Relaxed structures from a DFT study of one Cr atom on free-standing monolayer 1H-MoSe2 with O in place of one Se of the upper face

They can include metastable forms and reference structures, such as a clean host or a free molecule. Learned potentials proposed many of the starting structures, and made any amorphous part.

A slab (CrMo27OSe53, net moment 2 μB), relaxed in r2SCAN+rVV10:
82
Lattice="14.8664 8.5831 0 -14.8664 8.5831 0 0 0 17" pbc="T T F"
Se -0.001 17.152 6.169
Se -1.665 2.849 6.349
Se 1.663 2.849 6.349
Se -6.612 5.722 6.405
Se -3.309 5.714 6.398
Se -0.001 5.723 6.379
Se 3.307 5.714 6.398
Se 6.609 5.722 6.405
Se 9.911 5.721 6.39
Se -11.567 8.595 6.36
Se -8.263 8.585 6.401
Se -4.958 8.58 6.41
Se -1.656 8.577 6.403
Se 1.654 8.577 6.403
Se 4.956 8.58 6.41
Se 8.261 8.585 6.401
Se 11.565 8.595 6.36
Se -9.903 11.444 6.39
Se -6.603 11.442 6.407
Se -3.297 11.441 6.403
Se -0.001 11.428 6.392
Se 3.295 11.441 6.404
Se 6.601 11.442 6.407
Se 9.901 11.444 6.39
Se -1.639 14.295 6.371
Se 1.637 14.295 6.371
Se 4.953 14.304 6.39
Mo -1.557 0.903 7.946
Mo 1.555 0.903 7.946
Mo -3.3 3.79 8.039
Mo -0.001 3.789 8.008
Mo 3.297 3.79 8.04
Mo -11.583 6.691 8.025
Mo 11.58 6.691 8.025
Mo -9.931 9.542 8.043
Mo 9.929 9.542 8.043
Mo -1.634 12.399 8.045
Mo 1.632 12.399 8.045
Mo -0.001 15.362 7.956
Mo -8.271 6.678 8.057
Mo -4.955 6.667 8.063
Mo -1.651 6.66 8.052
Mo 1.649 6.66 8.052
Mo 4.953 6.667 8.063
Mo 8.268 6.678 8.057
Mo -6.613 9.535 8.065
Mo -3.303 9.535 8.065
Mo -0.001 9.527 8.059
Mo 3.301 9.534 8.065
Mo 6.611 9.535 8.065
Mo -8.26 12.395 8.06
Mo -4.947 12.403 8.059
Mo 4.944 12.403 8.059
Mo 8.258 12.395 8.06
O -0.001 0.019 9.056
Se -1.609 2.777 9.662
Se 1.607 2.777 9.662
Se -4.943 2.853 9.71
Se 4.941 2.853 9.71
Se -9.939 5.738 9.704
Se -6.615 5.721 9.717
Se -3.295 5.692 9.709
Se -0.001 5.679 9.694
Se 3.292 5.692 9.709
Se 6.613 5.721 9.717
Se 9.936 5.738 9.704
Se -11.665 8.598 9.673
Se -8.286 8.586 9.714
Se -4.957 8.578 9.722
Se -1.651 8.566 9.716
Se 1.649 8.566 9.716
Se 4.955 8.578 9.722
Se 8.284 8.586 9.714
Se 11.663 8.598 9.673
Se -6.603 11.447 9.718
Se -0.001 11.442 9.717
Se 6.601 11.447 9.718
Se -3.29 11.457 9.715
Se 3.288 11.456 9.715
Se -1.623 14.376 9.71
Se 1.62 14.376 9.71
Cr -0.001 16.158 10.831

A slab (CrMo27OSe53, net moment 4 μB), relaxed in r2SCAN+rVV10:
82
Lattice="14.8664 8.5831 0 -14.8664 8.5831 0 0 0 17" pbc="T T F"
Se 0.004 0.002 5.892
Se -1.66 2.841 6.108
Se 1.663 2.854 6.094
Se 4.967 2.868 6.136
Se -9.909 5.72 6.125
Se -6.608 5.722 6.149
Se -3.306 5.708 6.149
Se -0.002 5.726 6.125
Se 3.305 5.719 6.143
Se -11.564 8.598 6.094
Se -8.262 8.587 6.143
Se 1.651 8.584 6.149
Se -0.01 11.441 6.149
Se 3.29 11.45 6.149
Se 9.903 11.438 6.148
Se 1.63 14.309 6.108
Se 6.611 5.73 6.162
Se 9.918 5.727 6.182
Se -4.955 8.581 6.161
Se -1.657 8.58 6.155
Se 4.953 8.586 6.161
Se 8.259 8.587 6.161
Se 11.569 8.58 6.156
Se -6.6 11.444 6.162
Se -3.301 11.443 6.161
Se 6.602 11.442 6.155
Se -1.652 14.313 6.156
Mo -1.518 0.899 7.709
Mo 1.559 0.9 7.689
Mo 0.019 15.403 7.709
Mo -6.611 3.817 7.809
Mo -3.295 3.787 7.797
Mo 0.004 3.795 7.756
Mo 3.296 3.793 7.784
Mo 6.606 3.814 7.814
Mo -11.579 6.69 7.756
Mo -8.272 6.678 7.797
Mo -4.955 6.666 7.811
Mo -1.649 6.66 7.801
Mo 1.647 6.665 7.797
Mo 4.946 6.671 7.813
Mo 8.251 6.693 7.823
Mo 11.578 6.685 7.827
Mo -9.934 9.542 7.784
Mo -6.617 9.532 7.813
Mo -3.302 9.534 7.819
Mo 0 9.533 7.809
Mo 3.295 9.543 7.811
Mo 6.606 9.541 7.819
Mo 9.91 9.544 7.811
Mo -4.945 12.383 7.824
Mo -1.646 12.394 7.811
Mo 1.632 12.42 7.797
Mo 4.943 12.409 7.801
O 0.028 0.017 8.73
Se -1.599 2.789 9.415
Se 1.615 2.775 9.403
Se -9.944 5.744 9.442
Se 0.002 5.684 9.442
Se -11.656 8.595 9.403
Se 1.616 14.388 9.415
Se -4.95 2.866 9.465
Se 4.936 2.85 9.454
Se -6.62 5.726 9.463
Se -3.293 5.695 9.459
Se 3.286 5.694 9.456
Se 6.593 5.721 9.475
Se 9.888 5.709 9.51
Se -8.293 8.583 9.456
Se -4.96 8.573 9.47
Se -1.647 8.566 9.466
Se 1.649 8.571 9.463
Se 4.944 8.585 9.47
Se 8.264 8.598 9.485
Se 11.662 8.651 9.467
Se -6.616 11.433 9.475
Se -3.288 11.442 9.485
Se 0.007 11.447 9.466
Se 3.285 11.468 9.459
Se 6.594 11.458 9.466
Se -1.544 14.359 9.468
Cr 11.609 6.703 11.108

A slab (CrMo27OSe53, net moment 4 μB), relaxed in r2SCAN+rVV10:
82
Lattice="14.8664 8.5831 0 -14.8664 8.5831 0 0 0 17" pbc="T T F"
Se -0.001 0.02 6.181
Se -4.966 2.876 6.393
Se -1.658 2.865 6.386
Se 1.656 2.865 6.386
Se 4.964 2.876 6.393
Se -9.914 5.734 6.386
Se -6.613 5.738 6.407
Se -3.309 5.732 6.404
Se -0.001 5.724 6.408
Se 3.307 5.732 6.404
Se 6.611 5.738 6.406
Se 9.912 5.734 6.386
Se -11.575 8.613 6.37
Se -8.27 8.601 6.405
Se -4.959 8.595 6.411
Se -1.654 8.585 6.411
Se 1.652 8.585 6.411
Se 4.957 8.595 6.411
Se 8.267 8.601 6.405
Se 11.572 8.613 6.37
Se -0.001 11.441 6.391
Se -6.604 11.455 6.404
Se -3.3 11.451 6.399
Se 3.298 11.451 6.399
Se 6.601 11.455 6.404
Se -1.64 14.306 6.353
Se 1.638 14.306 6.353
Mo -0.001 15.364 7.943
Mo -1.559 0.908 7.973
Mo 1.557 0.908 7.973
Mo -3.313 3.814 8.04
Mo 3.311 3.814 8.04
Mo -11.589 6.696 8.019
Mo 11.587 6.696 8.019
Mo -1.638 12.418 8.041
Mo 1.636 12.418 8.041
Mo -6.614 3.826 8.06
Mo -0.001 3.802 8.056
Mo 6.612 3.826 8.06
Mo -8.275 6.691 8.057
Mo -4.958 6.685 8.066
Mo -1.653 6.674 8.067
Mo 1.651 6.674 8.067
Mo 4.956 6.685 8.066
Mo 8.273 6.691 8.057
Mo -0.001 9.546 8.063
Mo -9.936 9.557 8.051
Mo -6.614 9.55 8.065
Mo -3.303 9.55 8.066
Mo 3.301 9.55 8.066
Mo 6.612 9.55 8.065
Mo 9.934 9.557 8.051
Mo -4.946 12.416 8.055
Mo 4.944 12.416 8.055
O -0.001 17.147 9.058
Se -1.62 2.799 9.729
Se 1.618 2.799 9.729
Se -4.954 2.871 9.715
Se 4.951 2.871 9.715
Se -9.947 5.75 9.7
Se -6.622 5.736 9.718
Se -3.305 5.713 9.72
Se -0.001 5.71 9.72
Se 3.302 5.713 9.72
Se 6.619 5.736 9.718
Se 9.945 5.75 9.7
Se -11.653 8.59 9.684
Se -8.287 8.599 9.714
Se -4.959 8.596 9.723
Se -1.653 8.589 9.722
Se 1.651 8.589 9.722
Se 4.957 8.596 9.723
Se 8.285 8.599 9.714
Se 11.651 8.59 9.684
Se -6.599 11.462 9.718
Se -3.288 11.475 9.712
Se -0.001 11.468 9.71
Se 3.286 11.475 9.712
Se 6.597 11.462 9.718
Se -1.596 14.386 9.665
Se 1.593 14.386 9.665
Cr -0.002 1.004 10.819

A slab (CrMo27OSe53, net moment 4 μB), relaxed in r2SCAN+rVV10:
82
Lattice="14.8664 8.5831 0 -14.8664 8.5831 0 0 0 17" pbc="T T F"
Cr -1.75 1.01 5.929
Se -14.808 8.549 7.393
Se -1.665 2.906 7.646
Se 11.517 8.57 7.646
Se -4.983 2.876 7.713
Se 1.681 2.858 7.678
Se -9.906 5.719 7.726
Se -3.313 5.734 7.737
Se 0.008 5.737 7.722
Se 3.309 5.722 7.747
Se -11.551 8.596 7.686
Se -8.259 8.588 7.747
Se 8.244 8.585 7.737
Se -9.897 11.45 7.735
Se -3.302 11.439 7.747
Se 0.002 11.428 7.735
Se 3.299 11.441 7.747
Se -4.966 14.29 7.722
Se -1.635 14.281 7.677
Se 1.647 14.287 7.686
Se -6.614 5.731 7.75
Se 6.606 5.724 7.753
Se -4.958 8.587 7.76
Se -1.654 8.583 7.753
Se 1.655 8.583 7.754
Se 4.95 8.583 7.76
Se -6.607 11.44 7.754
Se 6.596 11.444 7.75
Mo -1.55 0.894 9.225
Mo 1.561 0.9 9.266
Mo 0.019 3.791 9.341
Mo -11.586 6.689 9.345
Mo -3.275 15.253 9.341
Mo 0 15.363 9.266
Mo -6.614 3.818 9.4
Mo -3.318 3.798 9.369
Mo 3.3 3.792 9.382
Mo 6.608 3.815 9.408
Mo -8.274 6.681 9.401
Mo -4.957 6.674 9.41
Mo -1.65 6.661 9.395
Mo 1.65 6.667 9.402
Mo 4.954 6.671 9.414
Mo 8.272 6.68 9.395
Mo -9.931 9.542 9.385
Mo -6.614 9.538 9.415
Mo -3.301 9.539 9.414
Mo 0 9.535 9.408
Mo 3.299 9.542 9.415
Mo 6.607 9.538 9.41
Mo 9.918 9.556 9.369
Mo -4.949 12.402 9.402
Mo -1.634 12.412 9.381
Mo 1.637 12.412 9.384
Mo 4.943 12.407 9.401
O -0.004 0.002 10.244
Se -1.615 2.755 10.956
Se 1.608 2.765 10.99
Se -4.944 2.854 11.043
Se -9.954 5.746 11.041
Se -3.296 5.688 11.049
Se 0 5.672 11.036
Se 9.954 5.746 11.036
Se -11.669 8.596 10.991
Se 8.293 8.593 11.049
Se 11.673 8.603 10.956
Se -1.591 14.39 10.99
Se 1.587 14.39 10.991
Se 4.939 2.852 11.054
Se -6.62 5.724 11.062
Se 3.293 5.691 11.057
Se 6.621 5.727 11.063
Se -8.292 8.588 11.06
Se -4.956 8.582 11.071
Se -1.65 8.568 11.063
Se 1.648 8.574 11.068
Se 4.955 8.583 11.071
Se -6.602 11.451 11.068
Se -3.283 11.468 11.057
Se -0.001 11.462 11.053
Se 3.283 11.469 11.06
Se 6.599 11.453 11.061

A slab (CrMo27OSe53, net moment 4 μB), relaxed in r2SCAN+rVV10:
82
Lattice="14.8664 8.5831 0 -14.8664 8.5831 0 0 0 17" pbc="T T F"
Cr -0.002 2.042 5.855
Se -0.001 17.138 7.477
Se -1.686 2.86 7.72
Se 1.684 2.86 7.721
Se -11.554 8.584 7.746
Se 11.552 8.585 7.746
Se -6.613 5.725 7.828
Se -3.32 5.725 7.813
Se -0.001 5.739 7.776
Se 3.318 5.725 7.813
Se 6.611 5.725 7.827
Se -8.26 8.586 7.818
Se -4.959 8.585 7.834
Se -1.658 8.583 7.825
Se 1.655 8.583 7.825
Se 4.957 8.585 7.834
Se 8.258 8.585 7.818
Se -6.602 11.442 7.828
Se -3.3 11.441 7.824
Se -0.001 11.43 7.814
Se 3.298 11.441 7.824
Se 6.6 11.442 7.828
Se -9.892 11.452 7.804
Se 9.889 11.452 7.804
Se -4.96 14.297 7.801
Se -1.635 14.286 7.77
Se 1.634 14.286 7.771
Se 4.958 14.297 7.801
Mo -1.55 0.893 9.312
Mo 1.547 0.893 9.312
Mo -0.002 3.787 9.385
Mo -9.939 9.543 9.449
Mo 9.936 9.543 9.449
Mo -3.279 15.267 9.42
Mo 3.277 15.267 9.42
Mo -0.001 15.363 9.371
Mo -3.311 3.799 9.461
Mo 3.309 3.799 9.461
Mo -8.275 6.679 9.475
Mo -4.96 6.673 9.486
Mo -1.653 6.659 9.464
Mo 1.651 6.659 9.464
Mo 4.957 6.673 9.486
Mo 8.273 6.679 9.474
Mo -6.616 9.538 9.487
Mo -3.303 9.538 9.488
Mo -0.001 9.532 9.481
Mo 3.301 9.538 9.488
Mo 6.614 9.538 9.487
Mo -8.255 12.397 9.482
Mo -4.946 12.404 9.478
Mo -1.637 12.409 9.465
Mo 1.635 12.408 9.465
Mo 4.944 12.404 9.478
Mo 8.253 12.398 9.482
O -0.002 -0.001 10.335
Se -1.603 2.762 11.04
Se 1.601 2.762 11.039
Se 11.678 8.599 11.05
Se -9.955 5.746 11.115
Se -6.622 5.725 11.139
Se -3.295 5.694 11.128
Se -0.001 5.661 11.092
Se 3.293 5.694 11.128
Se 6.619 5.725 11.138
Se 9.953 5.746 11.115
Se -11.681 8.599 11.05
Se -8.299 8.59 11.127
Se -4.96 8.583 11.145
Se -1.65 8.563 11.135
Se 1.647 8.563 11.134
Se 4.957 8.582 11.145
Se 8.297 8.589 11.128
Se -9.927 11.433 11.125
Se 9.925 11.433 11.125
Se -6.601 11.451 11.141
Se -3.286 11.463 11.136
Se -0.001 11.454 11.132
Se 3.284 11.463 11.136
Se 6.599 11.45 11.141
Se -1.597 14.383 11.079
Se 1.595 14.383 11.078

A slab (CrMo27OSe53), relaxed in r2SCAN+rVV10:
82
Lattice="14.8664 8.5831 0 -14.8664 8.5831 0 0 0 17" pbc="T T F"
Se -1.667 2.969 6.524
Se 11.47 8.556 6.524
Se -0.056 0.041 6.619
Se 1.649 2.809 6.648
Se -4.977 2.883 6.563
Se 4.941 2.874 6.625
Se -9.9 5.725 6.578
Se -6.606 5.749 6.578
Se 0.007 5.731 6.615
Se 3.288 5.698 6.633
Se 6.593 5.722 6.615
Se 9.915 5.726 6.615
Se -3.313 5.776 6.579
Se -11.565 8.597 6.606
Se -8.253 8.606 6.596
Se -4.948 8.627 6.604
Se -1.651 8.61 6.615
Se 1.639 8.585 6.617
Se 4.931 8.569 6.604
Se 8.217 8.579 6.579
Se 3.295 11.442 6.596
Se 6.593 11.444 6.579
Se -6.608 11.468 6.617
Se -3.283 11.484 6.633
Se -0.01 11.464 6.625
Se -1.6 14.348 6.648
Se 1.647 14.314 6.606
Mo -1.812 1.055 8.109
Mo -6.62 3.832 8.227
Mo -3.326 3.863 8.218
Mo -11.537 6.671 8.247
Mo -8.254 6.688 8.242
Mo -4.96 6.707 8.247
Mo 6.586 9.54 8.247
Mo 9.867 9.547 8.219
Mo 4.956 12.402 8.242
Mo -0.013 3.814 8.263
Mo 3.285 3.792 8.3
Mo 6.601 3.823 8.279
Mo -1.659 6.693 8.261
Mo 1.646 6.68 8.281
Mo 4.942 6.67 8.277
Mo 8.249 6.688 8.26
Mo 11.566 6.702 8.263
Mo -13.217 9.445 8.296
Mo -9.899 9.541 8.266
Mo 3.296 9.539 8.265
Mo -6.605 9.557 8.265
Mo -3.297 9.566 8.276
Mo -0.002 9.552 8.279
Mo -4.954 12.415 8.281
Mo -1.633 12.44 8.3
Mo 1.663 12.399 8.267
Mo 0.087 15.321 8.296
O -14.347 8.293 9.602
Se 1.6 2.788 9.943
Se -4.974 2.882 9.871
Se -1.686 2.889 9.891
Se -9.892 5.721 9.904
Se -6.609 5.732 9.896
Se -3.322 5.744 9.904
Se -0.012 5.726 9.922
Se 3.291 5.713 9.942
Se 6.606 5.734 9.931
Se 9.91 5.745 9.922
Se -11.518 8.559 9.926
Se -8.247 8.583 9.916
Se -4.956 8.602 9.921
Se -1.654 8.593 9.931
Se 1.65 8.592 9.934
Se 4.947 8.589 9.921
Se 8.24 8.603 9.904
Se 11.531 8.613 9.891
Se -9.912 11.438 9.94
Se 3.318 11.448 9.916
Se -6.608 11.456 9.933
Se -3.295 11.474 9.942
Se 0.013 11.462 9.94
Se 6.607 11.455 9.896
Se 1.704 14.292 9.926
Se -1.606 14.4 9.943
Cr -0.855 0.503 10.476

A slab (CrMo27OSe53, net moment 2 μB), relaxed in r2SCAN+rVV10:
82
Lattice="14.8664 8.5831 0 -14.8664 8.5831 0 0 0 17" pbc="T T F"
Se -1.651 3.03 6.534
Se 0.019 0.018 6.684
Se 1.69 2.83 6.716
Se 4.97 2.882 6.75
Se -9.869 5.729 6.73
Se -6.579 5.754 6.741
Se -3.307 5.75 6.744
Se 0.001 5.753 6.741
Se 11.347 8.537 6.702
Se -11.504 8.588 6.724
Se -8.212 8.609 6.741
Se 9.863 11.442 6.738
Se 6.589 11.462 6.74
Se 1.689 14.303 6.729
Se 3.276 5.731 6.757
Se 6.578 5.731 6.768
Se 9.895 5.746 6.827
Se -4.915 8.633 6.783
Se -1.655 8.633 6.796
Se 1.607 8.618 6.779
Se 4.897 8.587 6.753
Se 8.174 8.581 6.775
Se -6.582 11.476 6.791
Se -3.254 11.538 6.843
Se -0.039 11.526 6.832
Se 3.28 11.46 6.774
Se -1.638 14.491 6.964
Cr 13.034 9.621 7.853
Mo -3.315 3.785 8.348
Mo 0.018 3.782 8.336
Mo -6.619 3.845 8.397
Mo 3.293 3.81 8.404
Mo 6.596 3.83 8.428
Mo -11.509 6.67 8.393
Mo -8.228 6.698 8.396
Mo -4.939 6.698 8.418
Mo -1.653 6.681 8.413
Mo 1.631 6.687 8.42
Mo 4.916 6.679 8.42
Mo -13.153 9.496 8.379
Mo -9.869 9.547 8.395
Mo 3.271 9.547 8.426
Mo -6.588 9.555 8.43
Mo 6.533 9.557 8.406
Mo 9.799 9.56 8.443
Mo 4.961 12.419 8.405
Mo 8.194 6.674 8.453
Mo -3.288 9.587 8.467
Mo -0.013 9.58 8.463
Mo -4.958 12.427 8.476
Mo 1.663 12.439 8.451
Mo -1.631 12.51 8.518
Mo 0.275 15.347 8.499
Mo 11.397 6.78 8.583
O -14.331 8.423 9.66
Mo 13.441 8.562 9.756
Se -1.623 2.58 9.855
Se 1.629 2.802 10.034
Se -3.289 5.674 10.044
Se -0.016 5.663 10.041
Se -11.497 8.587 10.046
Se -4.97 2.899 10.052
Se 4.943 2.861 10.066
Se -9.863 5.74 10.059
Se -6.594 5.743 10.065
Se 3.269 5.711 10.074
Se 6.543 5.723 10.099
Se -8.239 8.592 10.069
Se -4.942 8.596 10.095
Se -1.651 8.58 10.104
Se 1.633 8.588 10.096
Se 4.906 8.589 10.079
Se 8.118 8.609 10.08
Se -6.628 11.448 10.1
Se -3.287 11.501 10.143
Se 0.017 11.498 10.133
Se 3.321 11.456 10.08
Se 6.597 11.472 10.062
Se 9.795 5.7 10.164
Se 1.797 14.309 10.155
Se -1.592 14.541 10.184
Se 11.072 8.509 10.466

A slab (CrMo27OSe53, net moment 2 μB), relaxed in r2SCAN+rVV10:
82
Lattice="14.8664 8.5831 0 -14.8664 8.5831 0 0 0 17" pbc="T T F"
Se -14.668 8.468 6.586
Se -1.666 3.129 6.777
Se 11.325 8.461 6.777
Se -4.992 2.881 6.946
Se -9.883 5.705 6.923
Se -11.489 8.583 6.885
Se 1.688 14.24 6.885
Se 1.643 2.855 6.963
Se 4.952 2.875 6.971
Se -6.608 5.743 6.95
Se 3.288 5.713 6.989
Se 6.585 5.717 6.986
Se -3.33 5.785 6.966
Se 0.009 5.755 6.991
Se -8.238 8.597 6.955
Se -4.954 8.62 6.98
Se -1.66 8.604 6.985
Se 1.637 8.584 6.986
Se 4.924 8.563 6.98
Se 8.191 8.573 6.966
Se -0.014 11.439 6.971
Se 3.302 11.418 6.955
Se 6.588 11.433 6.95
Se -6.616 11.456 6.986
Se -3.304 11.461 6.989
Se -4.98 14.28 6.991
Se -1.651 14.315 6.963
Cr -1.646 0.951 7.495
Mo -11.549 6.667 8.548
Mo -13.193 9.439 8.504
Mo 0.095 15.288 8.504
Mo -6.633 3.829 8.601
Mo -0.027 3.82 8.621
Mo 3.285 3.791 8.633
Mo 6.594 3.815 8.645
Mo -3.345 3.856 8.595
Mo -8.263 6.683 8.603
Mo -4.974 6.708 8.627
Mo -1.662 6.699 8.638
Mo 4.936 6.663 8.649
Mo 8.234 6.672 8.639
Mo 11.544 6.696 8.622
Mo -9.902 9.532 8.604
Mo -6.613 9.55 8.638
Mo -0.008 9.547 8.644
Mo 3.289 9.535 8.638
Mo 6.569 9.536 8.627
Mo -3.304 9.559 8.649
Mo 9.854 9.551 8.595
Mo -1.641 12.425 8.633
Mo 1.66 12.391 8.604
Mo 4.947 12.396 8.603
Mo 1.648 6.684 8.65
Mo -4.965 12.396 8.651
Mo -1.346 0.777 9.503
O -14.554 8.402 9.635
Se 1.604 2.746 10.227
Se -4.981 2.875 10.237
Se -9.928 5.731 10.244
Se -11.583 8.561 10.22
Se 1.66 14.333 10.22
Se -1.576 14.403 10.227
Se -6.629 5.73 10.271
Se -3.337 5.746 10.275
Se -0.004 5.721 10.287
Se 3.284 5.691 10.305
Se 6.593 5.719 10.307
Se 9.909 5.725 10.287
Se -8.273 8.578 10.277
Se -4.965 8.602 10.299
Se -1.657 8.597 10.307
Se 1.642 8.593 10.307
Se 4.934 8.581 10.299
Se 8.222 8.599 10.275
Se -9.93 11.423 10.286
Se -6.621 11.447 10.307
Se -3.288 11.476 10.305
Se 0.008 11.47 10.286
Se 3.301 11.458 10.277
Se 6.589 11.458 10.271
Se -1.708 3.032 10.414
Se 11.387 8.547 10.413

A slab (CrMo27OSe53), relaxed in r2SCAN+rVV10:
82
Lattice="14.8664 8.5831 0 -14.8664 8.5831 0 0 0 17" pbc="T T F"
Se -14.305 8.901 5.677
Cr 14.197 8.207 7.365
Se -1.636 2.79 7.99
Se 1.598 2.785 7.956
Se 4.933 2.849 7.968
Se -4.954 2.863 7.991
Se -6.619 5.72 7.99
Se -3.305 5.695 7.994
Se -0.011 5.696 7.985
Se 3.282 5.692 7.981
Se 6.602 5.72 7.98
Se 9.927 5.732 7.98
Se -11.655 8.576 7.956
Se -8.296 8.58 7.981
Se -4.966 8.578 7.99
Se -1.658 8.572 7.99
Se 1.643 8.575 7.989
Se 4.946 8.578 7.99
Se 8.277 8.59 7.988
Se 11.652 8.596 7.953
Se -6.613 11.442 7.98
Se 0.002 11.446 7.991
Se 6.594 11.445 7.99
Se -3.289 11.457 7.987
Se 3.279 11.457 7.994
Se 4.927 14.31 7.984
Se -1.594 14.378 7.953
Se 1.598 14.355 7.988
Mo 1.443 0.834 9.544
Mo -0.013 3.767 9.632
Mo 3.268 3.764 9.625
Mo 6.592 3.807 9.632
Mo -8.284 6.675 9.639
Mo -4.961 6.666 9.646
Mo -1.658 6.658 9.647
Mo 1.639 6.656 9.639
Mo 4.941 6.657 9.638
Mo 8.267 6.677 9.634
Mo 11.597 6.696 9.633
Mo -9.973 9.533 9.625
Mo -6.631 9.534 9.638
Mo -3.307 9.541 9.641
Mo -0.008 9.535 9.646
Mo 3.291 9.538 9.646
Mo 6.609 9.533 9.642
Mo 9.952 9.54 9.64
Mo -4.951 12.405 9.634
Mo -1.63 12.434 9.64
Mo 4.937 12.403 9.647
Mo 8.253 12.393 9.647
Mo 3.255 15.272 9.631
Mo -1.528 0.896 9.661
Mo -3.294 3.782 9.653
Mo 1.628 12.424 9.653
Mo 0.013 15.395 9.659
O 14.844 8.57 10.682
Se 1.597 2.724 11.253
Se -1.623 2.802 11.323
Se 4.924 2.844 11.284
Se -6.624 5.723 11.3
Se -3.307 5.702 11.304
Se -0.004 5.686 11.293
Se 3.283 5.677 11.288
Se 6.604 5.716 11.289
Se 9.932 5.735 11.283
Se -11.709 8.605 11.253
Se -8.309 8.588 11.288
Se -4.97 8.585 11.294
Se -1.661 8.575 11.301
Se 1.644 8.569 11.3
Se 4.949 8.571 11.294
Se 8.284 8.587 11.289
Se 11.632 8.578 11.312
Se -6.615 11.445 11.289
Se 6.595 11.441 11.301
Se 9.914 11.429 11.302
Se -3.289 11.465 11.289
Se -0.012 11.455 11.302
Se 3.284 11.453 11.304
Se 4.921 14.321 11.293
Se -1.621 14.37 11.311
Se 1.615 14.361 11.322

A slab (CrMo27OSe53), relaxed in r2SCAN+rVV10:
82
Lattice="14.8664 8.5831 0 -14.8664 8.5831 0 0 0 17" pbc="T T F"
Se -14.527 8.44 6.307
Se -1.734 3.079 6.602
Se -11.315 8.515 6.605
Se 1.62 2.876 6.707
Se 1.722 14.217 6.688
Se 4.974 2.871 6.771
Se 3.262 5.756 6.804
Se -0.028 5.868 6.751
Se -8.159 8.56 6.806
Se 3.298 11.433 6.836
Se 5.052 14.242 6.773
Se -6.552 5.687 6.869
Se 6.568 5.732 6.873
Se 9.826 5.726 6.916
Se -3.325 5.772 6.862
Se -4.915 8.607 6.887
Se 1.609 8.645 6.859
Se 4.927 8.588 6.857
Se -1.677 8.654 6.89
Se -6.603 11.442 6.871
Se 6.626 11.411 6.867
Se 9.895 11.358 6.936
Se -3.3 11.515 6.931
Se -0.074 11.514 6.883
Se -1.772 14.43 6.942
Se 8.276 8.566 6.973
Se 11.696 8.63 7.308
Cr -0.575 1.425 7.875
Mo -12.991 9.375 8.187
Mo 0.191 15.348 8.295
Mo 3.28 3.8 8.396
Mo -0.063 3.976 8.356
Mo -11.493 6.66 8.356
Mo -9.862 9.511 8.409
Mo -3.354 3.841 8.484
Mo 6.564 3.795 8.494
Mo -8.229 6.661 8.474
Mo -4.94 6.694 8.543
Mo -1.648 6.711 8.512
Mo 1.606 6.702 8.482
Mo 4.888 6.67 8.503
Mo -6.593 9.526 8.519
Mo 6.547 9.526 8.546
Mo -0.023 9.6 8.54
Mo 3.274 9.553 8.511
Mo 1.647 12.437 8.473
Mo 4.961 12.389 8.485
Mo 8.171 6.628 8.6
Mo -3.305 9.586 8.57
Mo -5.006 12.396 8.574
Mo 8.252 12.378 8.553
Mo -1.663 12.52 8.566
Mo 11.285 6.612 8.731
Mo 9.834 9.516 8.725
O -14.628 8.607 9.213
Mo 13.091 8.563 9.363
Se -1.623 2.596 9.918
Se 1.583 2.728 9.905
Se -11.54 8.55 10.034
Se 4.879 2.821 10.088
Se -9.915 5.734 10.1
Se 3.228 5.659 10.114
Se -8.273 8.568 10.13
Se 3.282 11.481 10.147
Se 1.698 14.409 10.057
Se -4.957 2.923 10.248
Se -6.617 5.733 10.179
Se -3.275 5.715 10.179
Se -0.014 5.712 10.162
Se 6.475 5.669 10.193
Se -4.956 8.597 10.209
Se -1.649 8.61 10.201
Se 1.626 8.598 10.168
Se 4.875 8.566 10.182
Se -6.683 11.406 10.186
Se -3.295 11.512 10.224
Se 0.006 11.541 10.184
Se 6.565 11.45 10.189
Se -1.538 14.639 10.184
Se 8.076 8.552 10.265
Se -5.168 14.175 10.337
Se 11.061 8.397 10.693

A slab (CrMo27OSe53), relaxed in r2SCAN+rVV10:
82
Lattice="14.8664 8.5831 0 -14.8664 8.5831 0 0 0 17" pbc="T T F"
Se -1.672 3.45 6.37
Se 1.712 2.825 6.871
Se -3.362 5.891 6.912
Se 0.049 5.901 6.888
Se -11.545 8.557 6.943
Se 9.852 11.406 6.936
Se 1.705 14.232 6.936
Se -0.022 17.105 6.896
Se -6.611 5.75 6.969
Se 3.312 5.745 6.969
Se 6.603 5.718 7.032
Se 8.255 8.55 7.044
Se -8.255 8.592 6.99
Se 1.656 8.648 7.002
Se 4.951 8.579 7.009
Se -4.963 8.654 7.015
Se -1.659 8.681 7.003
Se -9.897 11.445 6.979
Se -6.615 11.45 7.041
Se 3.312 11.435 7.017
Se 6.599 11.431 6.992
Se 4.98 14.289 6.978
Se -3.297 11.494 7.08
Se -0.019 11.484 7.058
Se -4.993 14.268 7.059
Se 11.57 8.532 7.195
Se -1.661 14.336 7.171
Cr -1.593 1.611 7.713
Mo -3.31 3.885 8.432
Mo 0.008 3.886 8.386
Mo -6.601 3.836 8.617
Mo 3.277 3.809 8.594
Mo -8.255 6.681 8.64
Mo -4.974 6.724 8.638
Mo -1.65 6.726 8.585
Mo 1.662 6.716 8.624
Mo -13.226 9.482 8.553
Mo -9.931 9.527 8.63
Mo 3.318 15.232 8.626
Mo 6.579 3.806 8.68
Mo 8.232 6.643 8.725
Mo 4.935 6.669 8.665
Mo -6.631 9.539 8.68
Mo 3.31 9.539 8.675
Mo 6.592 9.53 8.668
Mo -3.311 9.567 8.7
Mo 0.008 9.563 8.687
Mo 9.854 9.56 8.713
Mo -4.992 12.382 8.736
Mo 1.682 12.402 8.69
Mo 4.97 12.398 8.656
Mo 0.244 15.218 8.676
Mo 11.385 6.596 8.829
Mo -1.639 12.407 8.755
Mo 13.329 8.502 9.271
O 0.307 16.97 9.801
Se -1.629 2.648 9.862
Se 1.546 2.826 10.153
Se -4.892 2.94 10.234
Se -3.28 5.692 10.209
Se -0.017 5.668 10.192
Se 4.886 2.847 10.291
Se -9.893 5.73 10.301
Se -6.602 5.731 10.294
Se 3.262 5.693 10.288
Se -11.61 8.586 10.262
Se -8.298 8.575 10.311
Se -4.97 8.584 10.337
Se -1.647 8.566 10.319
Se 1.655 8.576 10.328
Se 4.945 8.573 10.331
Se 3.339 11.437 10.334
Se 6.634 11.462 10.303
Se 6.545 5.702 10.351
Se 8.197 8.593 10.352
Se -6.668 11.412 10.361
Se -3.306 11.445 10.394
Se 0.031 11.447 10.373
Se 1.761 14.282 10.39
Se -1.564 14.398 10.364
Se -5.082 14.211 10.466
Se 11.288 8.466 10.63
